Relaxed surfaces of Pt3Si (Pnma)

Miller indices refer to the conventional cell with roughly a = 5.6 Å, b = 7.6 Å, c = 5.6 Å. A slab's termination, or an adsorbate's site, needn't be the most stable one. Unless it was free, the lattice is the bulk crystal's, which may come from another functional.

A (011) slab (24 Pt and 8 Si atoms), relaxed in RPBE:
32
Lattice="5.707 0 0 0 9.523 0 0 0 22.0145" pbc="T T F"
Pt 1.025 0.647 7.359
Pt 1.829 5.408 7.359
Pt 3.875 0.119 7.687
Pt 2.849 2.779 7.7
Si 0.473 3.032 7.671
Pt 4.685 4.88 7.687
Pt 0.005 7.54 7.7
Si 2.381 7.793 7.671
Pt 5.531 1.605 9.589
Pt 3.029 6.367 9.589
Si 3.158 1.477 9.681
Si 5.403 6.239 9.681
Pt 1.051 4.256 9.81
Pt 1.803 9.017 9.81
Pt 3.901 3.804 10.422
Pt 4.66 8.565 10.422
Pt 1.806 2.011 11.593
Pt 1.047 6.772 11.593
Pt 4.656 1.559 12.205
Pt 3.904 6.32 12.205
Si 2.549 4.337 12.334
Si 0.304 9.099 12.334
Pt 0.176 4.209 12.426
Pt 2.678 8.971 12.426
Pt 1.022 0.934 14.328
Si 5.234 2.783 14.343
Pt 2.858 3.036 14.314
Pt 1.832 5.696 14.328
Si 3.326 7.544 14.343
Pt 5.702 7.797 14.314
Pt 3.878 0.406 14.656
Pt 4.682 5.168 14.656

A (011) slab with C added as an adsorbate (1 C, 48 Pt and 16 Si atoms), relaxed in RPBE with the first 32 atoms held:
65
Lattice="5.707 9.523 0 -5.707 9.523 0 0 0 22.0145" pbc="T T F"
Pt 1.829 5.408 6.109
Pt -4.682 10.17 6.109
Pt 1.025 10.17 6.109
Pt 1.829 14.931 6.109
Si 0.473 3.032 6.421
Pt -1.022 4.88 6.437
Si -3.326 7.793 6.421
Si 2.381 7.793 6.421
Pt -1.832 9.642 6.437
Pt 3.875 9.642 6.437
Si 0.473 12.555 6.421
Pt -1.022 14.403 6.437
Pt 0.005 7.54 6.45
Pt -2.858 12.302 6.45
Pt 2.849 12.302 6.45
Pt 0.005 17.063 6.45
Pt -0.176 1.605 8.339
Pt -2.678 6.367 8.339
Pt 3.029 6.367 8.339
Pt -0.176 11.128 8.339
Si -0.304 6.239 8.431
Si -2.549 11 8.431
Si 3.158 11 8.431
Si -0.304 15.762 8.431
Pt 1.051 4.256 8.56
Pt -3.904 9.017 8.56
Pt 1.803 9.017 8.56
Pt 1.051 13.779 8.56
Pt -1.806 3.804 9.172
Pt -1.047 8.565 9.172
Pt 4.66 8.565 9.172
Pt -1.806 13.327 9.172
Pt 1.076 6.752 10.328
Pt 1.819 11.521 10.345
Pt 1.071 16.316 10.336
Pt -3.88 11.516 10.377
Pt -1.739 6.374 10.942
Si -5.307 9.184 10.949
Pt -1.806 15.818 10.931
Si 0.366 9.229 10.968
Pt 4.653 11.116 10.986
Pt -1.063 11.157 11.028
Si 2.553 13.968 11.038
Si -3.135 13.806 11.148
Pt 0.196 13.771 11.144
Pt 0.195 4.215 11.175
Pt 2.715 8.941 11.167
Pt -2.958 8.972 11.254
Pt 0.197 7.8 12.92
Pt 0.015 17.45 12.955
Si -0.715 2.909 13.091
Pt 1.911 5.603 13.105
Si 3.362 7.534 13.09
Pt 1.025 10.452 13.082
Pt -4.901 10.614 13.13
Si -0.196 12.467 13.111
Pt 2.667 12.68 13.066
Pt 1.837 15.331 13.069
Si -2.206 7.485 13.155
Pt -2.605 12.541 13.312
Pt -0.96 5.273 13.413
Pt 3.755 9.964 13.436
Pt -0.94 14.822 13.419
Pt -1.633 9.771 13.641
C -3.221 10.759 13.985

A (011) slab with O added as an adsorbate (1 O, 48 Pt and 16 Si atoms), relaxed in RPBE with the first 32 atoms held:
65
Lattice="5.707 9.523 0 -5.707 9.523 0 0 0 22.0145" pbc="T T F"
Pt 1.829 5.408 6.109
Pt -4.682 10.17 6.109
Pt 1.025 10.17 6.109
Pt 1.829 14.931 6.109
Si 0.473 3.032 6.421
Pt -1.022 4.88 6.437
Si -3.326 7.793 6.421
Si 2.381 7.793 6.421
Pt -1.832 9.642 6.437
Pt 3.875 9.642 6.437
Si 0.473 12.555 6.421
Pt -1.022 14.403 6.437
Pt 0.005 7.54 6.45
Pt -2.858 12.302 6.45
Pt 2.849 12.302 6.45
Pt 0.005 17.063 6.45
Pt -0.176 1.605 8.339
Pt -2.678 6.367 8.339
Pt 3.029 6.367 8.339
Pt -0.176 11.128 8.339
Si -0.304 6.239 8.431
Si -2.549 11 8.431
Si 3.158 11 8.431
Si -0.304 15.762 8.431
Pt 1.051 4.256 8.56
Pt -3.904 9.017 8.56
Pt 1.803 9.017 8.56
Pt 1.051 13.779 8.56
Pt -1.806 3.804 9.172
Pt -1.047 8.565 9.172
Pt 4.66 8.565 9.172
Pt -1.806 13.327 9.172
Pt 1.051 6.732 10.348
Pt -3.902 11.547 10.331
Pt 1.824 11.557 10.339
Pt 1.048 16.307 10.338
Pt -1.789 6.342 10.923
Pt -1.026 11.102 10.95
Pt -1.807 15.863 10.964
Si 2.529 4.368 11.057
Pt 2.673 8.984 11.142
Si -5.423 9.054 11.106
Si 0.304 9.103 11.062
Pt 4.684 11.079 11.074
Si 2.538 13.916 11.064
Pt 0.166 4.166 11.237
Pt -3.014 8.978 11.154
Pt 0.17 13.754 11.175
Pt 0.032 7.801 13.046
Pt -4.521 10.277 13.001
Pt -2.804 12.51 12.981
Pt 2.721 12.598 13.047
Pt 1.804 5.653 13.094
Si 3.209 7.543 13.09
Si -2.381 7.552 13.088
Pt 0.985 10.452 13.08
Si -0.437 12.338 13.092
Pt 1.771 15.283 13.075
Pt -0.119 17.306 13.098
Si -0.655 2.914 13.191
Pt -1.104 5.277 13.391
Pt -1.778 9.885 13.39
Pt -1.069 14.682 13.407
Pt 3.711 9.863 13.453
O 0.062 2.001 14.35

A (011) slab with O added as an adsorbate (1 O, 48 Pt and 16 Si atoms), relaxed in RPBE with the first 32 atoms held:
65
Lattice="5.707 9.523 0 -5.707 9.523 0 0 0 22.0145" pbc="T T F"
Pt 1.829 5.408 6.109
Pt -4.682 10.17 6.109
Pt 1.025 10.17 6.109
Pt 1.829 14.931 6.109
Si 0.473 3.032 6.421
Pt -1.022 4.88 6.437
Si -3.326 7.793 6.421
Si 2.381 7.793 6.421
Pt -1.832 9.642 6.437
Pt 3.875 9.642 6.437
Si 0.473 12.555 6.421
Pt -1.022 14.403 6.437
Pt 0.005 7.54 6.45
Pt -2.858 12.302 6.45
Pt 2.849 12.302 6.45
Pt 0.005 17.063 6.45
Pt -0.176 1.605 8.339
Pt -2.678 6.367 8.339
Pt 3.029 6.367 8.339
Pt -0.176 11.128 8.339
Si -0.304 6.239 8.431
Si -2.549 11 8.431
Si 3.158 11 8.431
Si -0.304 15.762 8.431
Pt 1.051 4.256 8.56
Pt -3.904 9.017 8.56
Pt 1.803 9.017 8.56
Pt 1.051 13.779 8.56
Pt -1.806 3.804 9.172
Pt -1.047 8.565 9.172
Pt 4.66 8.565 9.172
Pt -1.806 13.327 9.172
Pt 1.107 6.765 10.334
Pt 1.77 11.408 10.345
Pt -3.923 11.515 10.334
Pt 1.095 16.244 10.325
Pt -1.711 6.392 10.946
Si 0.472 9.232 10.946
Si -5.343 9.313 10.93
Si 2.48 14.063 10.943
Pt -1.725 15.859 10.909
Si 2.53 4.428 11.046
Pt -1.104 11.084 10.952
Pt 4.548 11.168 10.961
Pt 0.168 4.2 11.177
Pt -3.011 8.944 11.192
Pt 0.161 13.672 11.187
Pt 2.797 8.839 11.407
Pt -0.055 17.384 12.787
Pt 0.048 7.847 12.906
Pt 2.76 12.684 12.886
Pt -4.677 10.495 13.032
Pt -2.847 12.576 13.001
Si -0.548 2.798 13.117
Pt 1.794 5.662 13.075
Si -2.322 7.552 13.127
Pt 1.006 10.515 13.07
Si -0.494 12.33 13.111
Pt 1.806 15.297 13.059
Pt -1.05 5.21 13.38
Pt -1.818 9.94 13.405
Pt -1.077 14.771 13.364
Si 3.315 7.446 13.454
Pt 3.9 10.208 13.492
O 3.309 8.524 14.69

A (011) slab (48 Pt and 16 Si atoms), relaxed in RPBE with the first 32 atoms held:
64
Lattice="5.707 9.523 0 -5.707 9.523 0 0 0 22.0145" pbc="T T F"
Pt 1.829 5.408 6.109
Pt -4.682 10.17 6.109
Pt 1.025 10.17 6.109
Pt 1.829 14.931 6.109
Si 0.473 3.032 6.421
Pt -1.022 4.88 6.437
Si -3.326 7.793 6.421
Si 2.381 7.793 6.421
Pt -1.832 9.642 6.437
Pt 3.875 9.642 6.437
Si 0.473 12.555 6.421
Pt -1.022 14.403 6.437
Pt 0.005 7.54 6.45
Pt -2.858 12.302 6.45
Pt 2.849 12.302 6.45
Pt 0.005 17.063 6.45
Pt -0.176 1.605 8.339
Pt -2.678 6.367 8.339
Pt 3.029 6.367 8.339
Pt -0.176 11.128 8.339
Si -0.304 6.239 8.431
Si -2.549 11 8.431
Si 3.158 11 8.431
Si -0.304 15.762 8.431
Pt 1.051 4.256 8.56
Pt -3.904 9.017 8.56
Pt 1.803 9.017 8.56
Pt 1.051 13.779 8.56
Pt -1.806 3.804 9.172
Pt -1.047 8.565 9.172
Pt 4.66 8.565 9.172
Pt -1.806 13.327 9.172
Pt 1.052 6.759 10.344
Pt -3.909 11.521 10.343
Pt 1.799 11.52 10.342
Pt 1.055 16.283 10.341
Pt -1.782 6.329 10.958
Pt -1.075 11.094 10.956
Pt 4.63 11.093 10.956
Pt -1.779 15.858 10.96
Si 2.53 4.38 11.052
Si -5.387 9.136 11.056
Si 0.314 9.133 11.064
Si 2.535 13.89 11.062
Pt 0.167 4.194 11.181
Pt -3.024 8.952 11.181
Pt 2.679 8.953 11.179
Pt 0.172 13.718 11.179
Pt 0 7.798 13.031
Pt -2.856 12.558 13.016
Pt 2.862 12.555 13.031
Pt 0 17.317 13.021
Si -0.472 2.781 13.103
Pt 1.834 5.693 13.076
Si -2.373 7.54 13.105
Si 3.332 7.539 13.106
Pt -4.691 10.452 13.075
Pt 1.02 10.454 13.075
Si -0.48 12.3 13.102
Pt 1.839 15.213 13.076
Pt -1.027 5.17 13.406
Pt -1.825 9.93 13.4
Pt 3.882 9.923 13.401
Pt -1.024 14.685 13.401

A (011) slab (36 Pt and 12 Si atoms), relaxed in r2SCAN:
48
Lattice="5.6564 0 0 0 9.3838 0 0 0 26.3963" pbc="T T F"
Pt 1.028 0.506 7.413
Pt 1.801 5.198 7.413
Pt 2.819 2.622 7.561
Pt 0.01 7.314 7.561
Si 0.492 2.89 7.701
Pt 4.619 4.682 7.669
Si 2.337 7.582 7.701
Pt 3.865 9.374 7.669
Si 3.144 1.451 9.538
Si 5.341 6.143 9.538
Pt 5.487 1.485 9.605
Pt 2.997 6.177 9.605
Pt 0.934 4.157 9.869
Pt 1.895 8.849 9.869
Pt 3.843 3.644 10.354
Pt 4.641 8.336 10.354
Pt 1.843 1.908 11.523
Pt 0.986 6.6 11.523
Si 2.324 4.408 12.018
Si 0.504 9.1 12.018
Pt 4.612 1.536 12.236
Pt 3.872 6.228 12.236
Pt 5.65 4.107 12.475
Pt 2.834 8.799 12.475
Pt 2.822 3.001 13.922
Pt 0.006 7.693 13.922
Pt 1.044 0.88 14.16
Pt 1.784 5.572 14.16
Si 5.152 2.7 14.379
Si 3.332 7.392 14.379
Pt 3.814 0.508 14.873
Pt 4.671 5.2 14.873
Pt 1.015 3.463 16.042
Pt 1.813 8.155 16.042
Pt 3.762 2.951 16.528
Pt 4.723 7.643 16.528
Pt 0.169 0.931 16.791
Pt 2.659 5.623 16.791
Si 2.513 0.965 16.858
Si 0.315 5.656 16.858
Pt 1.791 2.426 18.728
Si 3.32 4.218 18.695
Pt 1.037 7.118 18.728
Si 5.165 8.91 18.695
Pt 5.647 4.486 18.835
Pt 2.838 9.178 18.835
Pt 4.629 1.91 18.984
Pt 3.856 6.601 18.984

A (011) slab (36 Pt and 12 Si atoms), relaxed in r2SCAN with the first 16 atoms held:
48
Lattice="5.6564 0 0 0 9.3838 0 0 0 26.11" pbc="T T F"
Pt 5.632 1.575 11.581
Pt 2.853 6.267 11.581
Si 3.322 1.307 11.948
Pt 1.022 4.163 11.87
Si 5.162 5.999 11.948
Pt 1.806 8.855 11.87
Pt 3.85 3.748 12.436
Pt 4.634 8.44 12.436
Pt 1.806 1.938 13.674
Pt 1.022 6.63 13.674
Pt 4.634 1.524 14.24
Si 2.334 4.379 14.162
Pt 3.85 6.215 14.24
Si 0.494 9.071 14.162
Pt 0.025 4.111 14.529
Pt 2.804 8.803 14.529
Pt 2.818 0.18 7.246
Pt 0.011 4.872 7.246
Pt 1.851 2.781 7.465
Si 3.428 4.497 7.504
Pt 0.977 7.473 7.465
Si 5.057 9.189 7.504
Pt 4.686 2.271 7.843
Pt 3.799 6.962 7.843
Pt 0.947 0.538 9.188
Pt 1.881 5.23 9.188
Si 0.516 2.924 9.618
Si 2.312 7.616 9.618
Pt 3.799 0.056 9.818
Pt 4.686 4.748 9.818
Pt 2.825 2.679 10.088
Pt 0.003 7.371 10.088
Pt 2.831 3.007 16.022
Pt 5.654 7.699 16.022
Pt 0.971 0.938 16.292
Pt 1.857 5.63 16.292
Si 5.14 2.763 16.492
Si 3.345 7.455 16.492
Pt 3.776 0.456 16.922
Pt 4.709 5.148 16.922
Pt 0.971 3.416 18.267
Pt 1.857 8.108 18.267
Si 2.229 1.19 18.606
Pt 3.806 2.906 18.645
Si 0.6 5.881 18.606
Pt 4.679 7.598 18.645
Pt 5.646 0.815 18.864
Pt 2.839 5.507 18.864

A (010) slab (24 Pt and 8 Si atoms), relaxed in r2SCAN:
32
Lattice="5.6564 0 0 0 5.5397 0 0 0 28.6376" pbc="T T F"
Pt 3.914 1.158 7.289
Pt 1.086 1.612 7.289
Si 2.267 0.022 8.559
Si 5.095 2.747 8.559
Pt 2.773 3.308 8.605
Pt 5.601 5.001 8.605
Pt 3.757 1.007 10.2
Pt 0.929 1.762 10.2
Pt 4.621 3.782 10.889
Pt 1.793 4.527 10.889
Si 3.298 0.011 12.407
Pt 5.613 0.4 12.438
Pt 2.785 2.369 12.438
Si 0.47 2.759 12.407
Pt 4.655 3.784 13.974
Pt 1.826 4.525 13.974
Pt 3.83 1.014 14.663
Pt 1.002 1.756 14.663
Si 5.186 2.781 16.231
Pt 2.872 3.17 16.2
Pt 0.043 5.139 16.2
Si 2.358 5.529 16.231
Pt 3.863 1.012 17.748
Pt 1.035 1.758 17.748
Pt 4.727 3.777 18.437
Pt 1.899 4.532 18.437
Pt 0.055 0.539 20.033
Pt 2.883 2.231 20.033
Si 0.562 2.792 20.079
Si 3.39 5.517 20.079
Pt 4.571 3.928 21.349
Pt 1.742 4.381 21.349

A (110) slab (36 Pt and 12 Si atoms), relaxed in r2SCAN:
48
Lattice="5.5397 0 0 0 9.4532 0 0 0 26.6154" pbc="T T F"
Pt 4.152 2.809 7.544
Pt 2.391 0.688 7.554
Pt 1.401 3.337 7.57
Pt 3.257 7.54 7.555
Si 0.096 1.001 7.703
Pt 0.58 8.001 7.664
Si 2.698 5.308 7.814
Pt 5.068 5.427 7.84
Pt 4.385 9.346 9.416
Si 3.092 1.895 9.538
Pt 1.384 4.879 9.837
Si 0.286 6.958 9.763
Pt 0.794 1.99 9.981
Pt 4.203 3.928 10.119
Pt 3.494 6.632 10.117
Pt 1.768 8.807 10.326
Pt 3.946 1.283 11.784
Pt 5.113 8.121 11.876
Si 5.53 3.292 11.983
Pt 2.299 3.536 12.158
Pt 1.64 6.245 12.247
Pt 4.443 5.426 12.422
Si 2.811 8.47 12.464
Pt 1.137 1.016 12.563
Pt 4.403 3.069 14.053
Si 2.729 5.069 14.152
Pt 1.097 8.112 14.194
Pt 3.899 7.294 14.368
Pt 3.241 0.549 14.457
Si 0.01 0.793 14.632
Pt 0.427 5.418 14.739
Pt 1.594 2.802 14.832
Pt 3.772 4.731 16.29
Pt 1.336 0.157 16.497
Pt 2.046 6.907 16.499
Pt 4.746 2.095 16.634
Pt 4.156 8.659 16.779
Si 5.253 6.58 16.852
Si 2.448 2.19 17.077
Pt 1.155 4.192 17.199
Pt 0.472 8.111 18.776
Si 2.842 8.231 18.801
Si 5.443 3.084 18.912
Pt 4.138 0.748 19.045
Pt 4.96 5.537 18.951
Pt 1.388 1.276 19.071
Pt 3.149 3.397 19.061
Pt 2.283 5.998 19.061

A (021) slab (48 Pt and 16 Si atoms), relaxed in r2SCAN:
64
Lattice="5.6564 0 0 0 13.4209 0 0 0 26.74" pbc="T T F"
Si 2.326 1.284 7.287
Pt 0.038 0.754 7.488
Pt 1.07 3.386 7.697
Pt 3.932 2.901 7.783
Pt 1.161 10.493 8.201
Pt 2.832 12.677 8.324
Pt 3.921 9.99 8.464
Pt 2.839 5.323 8.559
Si 5.134 12.121 8.573
Si 0.487 5.557 8.725
Pt 1.729 7.787 9.023
Pt 4.598 7.276 9.265
Pt 1.834 1.562 9.717
Pt 4.588 0.859 10.01
Si 3.147 3.506 10.013
Pt 5.484 3.548 10.081
Si 2.341 9.9 10.208
Pt 0.01 9.554 10.545
Pt 0.97 12.269 10.52
Pt 3.777 11.656 10.926
Pt 0.999 5.92 11.123
Pt 3.841 5.339 11.54
Pt 2.868 7.963 11.537
Si 0.456 0.928 11.807
Si 5.158 7.605 11.764
Pt 1.842 3.287 12.041
Pt 2.809 0.61 12.09
Pt 4.637 2.665 12.567
Pt 1.83 10.304 12.672
Pt 4.637 9.736 13.121
Pt 5.621 12.371 13.112
Si 3.308 12.047 13.342
Si 2.349 5.35 13.398
Pt 0.035 5.026 13.628
Pt 1.019 7.661 13.619
Pt 3.827 7.093 14.068
Pt 1.019 1.311 14.173
Pt 3.814 0.689 14.699
Pt 2.848 3.366 14.65
Si 5.201 3.047 14.933
Si 0.498 9.792 14.976
Pt 2.789 9.434 15.203
Pt 1.815 12.058 15.2
Pt 4.657 11.477 15.617
Pt 1.879 5.741 15.814
Pt 4.686 5.128 16.22
Pt 5.647 7.842 16.195
Si 3.315 7.497 16.532
Pt 0.172 0.428 16.66
Si 2.51 0.469 16.727
Pt 1.069 3.117 16.73
Pt 3.822 2.414 17.023
Pt 1.058 10.12 17.475
Pt 3.927 9.61 17.717
Si 5.17 11.84 18.015
Si 0.522 5.276 18.167
Pt 2.817 12.074 18.181
Pt 1.736 7.407 18.276
Pt 2.824 4.72 18.416
Pt 4.496 6.904 18.539
Pt 4.587 0.59 19.043
Pt 1.724 1.075 18.957
Pt 5.618 3.222 19.252
Si 3.33 2.692 19.453

A (031) slab (60 Pt and 20 Si atoms), relaxed in r2SCAN:
80
Lattice="5.6564 0 0 0 18.2637 0 0 0 24.5689" pbc="T T F"
Si 2.315 1.023 7.268
Si 0.514 10.155 7.268
Pt 0 0.476 7.421
Pt 2.828 9.607 7.421
Pt 1.619 5.815 7.488
Pt 1.21 14.947 7.488
Pt 4.541 5.31 7.673
Pt 3.944 14.442 7.673
Pt 1.099 3.039 7.814
Pt 1.729 12.171 7.814
Pt 5.593 7.965 7.922
Pt 2.892 17.097 7.922
Pt 3.935 2.554 8.036
Pt 4.55 11.686 8.036
Si 3.3 7.378 8.08
Si 5.184 16.51 8.08
Si 0.468 4.915 9.394
Si 2.36 14.046 9.394
Pt 1.814 0.768 9.674
Pt 2.803 4.508 9.658
Pt 1.014 9.9 9.674
Pt 0.025 13.64 9.658
Pt 4.586 0.142 9.958
Pt 1.854 7.173 10.036
Pt 3.899 9.274 9.958
Pt 0.974 16.305 10.036
Pt 5.628 2.755 10.336
Pt 2.857 11.887 10.336
Pt 4.695 6.528 10.397
Pt 3.79 15.66 10.397
Si 3.335 2.358 10.509
Si 5.149 11.49 10.509
Si 2.345 8.962 11.728
Si 0.483 18.094 11.728
Pt 0.975 4.851 11.873
Pt 1.853 13.982 11.873
Pt 0.028 8.619 11.968
Pt 2.8 17.751 11.968
Pt 3.843 4.182 12.22
Pt 4.642 13.314 12.22
Pt 1.814 2.1 12.349
Pt 1.014 11.232 12.349
Pt 2.856 6.795 12.6
Pt 5.628 15.927 12.6
Pt 4.681 1.432 12.696
Pt 3.803 10.563 12.696
Si 5.173 6.452 12.841
Si 3.311 15.584 12.841
Si 2.321 3.924 14.059
Si 0.507 13.056 14.059
Pt 0.028 3.527 14.233
Pt 1.866 8.886 14.172
Pt 2.8 12.659 14.233
Pt 0.962 18.018 14.172
Pt 4.682 8.241 14.533
Pt 3.803 17.373 14.533
Pt 1.07 6.14 14.611
Pt 1.758 15.272 14.611
Pt 2.854 1.774 14.911
Pt 3.842 5.515 14.895
Pt 5.631 10.906 14.911
Pt 4.643 14.646 14.895
Si 5.189 1.368 15.175
Si 3.296 10.499 15.175
Pt 1.722 3.728 16.533
Si 0.472 8.036 16.489
Pt 1.107 12.86 16.533
Si 2.356 17.168 16.489
Pt 2.765 7.449 16.647
Pt 0.063 16.58 16.647
Pt 4.557 3.243 16.755
Pt 3.927 12.375 16.755
Pt 1.116 0.972 16.896
Pt 1.712 10.104 16.896
Pt 4.038 0.467 17.081
Pt 0 5.807 17.148
Pt 4.447 9.599 17.081
Pt 2.829 14.938 17.148
Si 3.342 5.259 17.301
Si 5.143 14.391 17.301

A (101) slab (36 Pt and 12 Si atoms), relaxed in r2SCAN with the first 18 atoms held:
48
Lattice="7.5742 0 0 0 7.9173 0 0 0 25.4978" pbc="T T F"
Pt 1.894 3.468 10.472
Pt 1.894 0.126 11.102
Pt 5.681 4.12 11.068
Pt 4.152 1.78 11.295
Pt 7.209 1.78 11.295
Si 1.894 2.135 12.412
Si 1.894 6.076 12.394
Pt 0.365 4.278 12.725
Pt 3.422 4.278 12.725
Pt 4.152 7.185 12.772
Pt 7.209 7.185 12.772
Si 5.681 1.411 13.085
Si 5.681 5.388 13.104
Pt 0.365 1.766 14.203
Pt 3.422 1.766 14.203
Pt 5.681 3.42 14.396
Pt 1.894 7.344 14.43
Pt 5.681 0.078 15.026
Pt 5.681 7.741 7.07
Pt 1.894 4.181 7.367
Pt 4.043 5.725 7.477
Pt 7.318 5.725 7.477
Si 1.894 6.332 8.445
Si 1.894 2.182 8.474
Pt 0.42 0.382 8.729
Pt 3.367 0.382 8.729
Si 5.681 1.371 8.715
Pt 4.192 3.201 8.828
Pt 7.169 3.201 8.828
Si 5.681 5.385 9.099
Pt 0.374 5.817 10.319
Pt 3.413 5.817 10.319
Pt 5.681 7.526 10.356
Pt 1.894 3.937 15.141
Pt 4.161 5.646 15.178
Pt 7.201 5.646 15.178
Si 1.894 6.078 16.399
Pt 0.405 0.346 16.67
Pt 3.382 0.346 16.67
Si 1.894 2.176 16.783
Pt 4.207 3.164 16.769
Pt 7.154 3.164 16.769
Si 5.681 1.364 17.024
Si 5.681 5.131 17.052
Pt 0.256 5.738 18.021
Pt 3.531 5.738 18.021
Pt 5.681 7.282 18.131
Pt 1.894 3.722 18.428
